Relaxed point defects in CaAu5 (P6/mmm)

Each is one defect in a periodic cell, named by the atoms that it adds and removes. Nearby atoms may have rearranged, and its site needn't be the most stable one. Unless it was free, the lattice is the bulk crystal's, which may come from another functional.

One Ca vacancy (Au40Ca7), relaxed in r2SCAN:
47
Lattice="0 0 9.2965 5.5463 9.6064 0 -11.0925 0 0" pbc="T T T"
Ca -5.546 0 0
Au -8.383 1.564 0
Au -2.709 1.564 0
Au 0 3.128 0
Au -5.546 3.202 0
Ca -2.773 4.803 0
Ca 2.773 4.803 0
Au 0 6.404 0
Au -5.546 6.478 0
Au -2.837 8.042 0
Au 2.837 8.042 0
Au -8.298 0 2.333
Au -2.794 0 2.333
Au -6.934 2.401 2.306
Au -4.159 2.401 2.306
Au -1.397 2.42 2.333
Au 1.397 2.42 2.333
Au -5.546 4.804 2.306
Au 0 4.802 2.306
Au -4.149 7.186 2.333
Au -1.387 7.205 2.306
Au 1.387 7.205 2.306
Au 4.149 7.186 2.333
Ca -5.546 0 4.648
Ca 0 0 4.648
Au -8.312 1.606 4.648
Au -2.781 1.606 4.648
Au -5.546 3.202 4.648
Au 0 3.211 4.648
Ca -2.773 4.803 4.648
Ca 2.773 4.803 4.648
Au -5.546 6.395 4.648
Au 0 6.404 4.648
Au -2.765 8.001 4.648
Au 2.765 8.001 4.648
Au -8.298 0 6.963
Au -2.794 0 6.963
Au -6.934 2.401 6.99
Au -4.159 2.401 6.99
Au -1.397 2.42 6.963
Au 1.397 2.42 6.963
Au -5.546 4.804 6.99
Au 0 4.802 6.99
Au -4.149 7.186 6.963
Au -1.387 7.205 6.99
Au 1.387 7.205 6.99
Au 4.149 7.186 6.963

One Au vacancy (Au39Ca8), relaxed in r2SCAN:
47
Lattice="0 0 9.2965 5.5463 9.6064 0 -11.0925 0 0" pbc="T T T"
Au -8.319 1.497 0.046
Au -2.773 1.613 0
Au -5.577 3.2 0.019
Au 0.031 3.2 0.019
Au -5.516 6.406 0.019
Au -0.031 6.406 0.019
Au 2.773 7.993 0
Au -2.773 8.109 0.046
Ca -5.54 0 0.063
Ca -0.006 0 0.063
Au -2.773 0 2.324
Au -9.695 2.211 2.324
Au -6.944 2.211 2.324
Au -4.17 2.4 2.324
Au -1.376 2.4 2.324
Au -5.546 4.803 2.324
Au 0 4.803 2.324
Au -6.922 7.207 2.324
Au 1.376 7.207 2.324
Au -4.148 7.395 2.324
Au -1.398 7.395 2.324
Ca -5.54 0 4.585
Ca -0.006 0 4.585
Au -8.319 1.497 4.602
Au -2.773 1.613 4.648
Au -5.577 3.2 4.629
Au 0.031 3.2 4.629
Au -5.516 6.406 4.629
Au -0.031 6.406 4.629
Au 2.773 7.993 4.648
Au -2.773 8.109 4.602
Ca -8.319 4.773 4.668
Ca -2.773 4.834 4.668
Au -8.319 0 6.972
Au -2.773 0 6.972
Au -9.699 2.4 6.972
Au -6.94 2.4 6.972
Au -4.163 2.409 6.972
Au -1.383 2.409 6.972
Au -5.546 4.803 6.972
Au 0 4.803 6.972
Au -6.93 7.197 6.972
Au -4.153 7.207 6.972
Au -1.394 7.207 6.972
Au 1.383 7.197 6.972
Ca -8.319 4.773 9.277
Ca -2.773 4.834 9.277
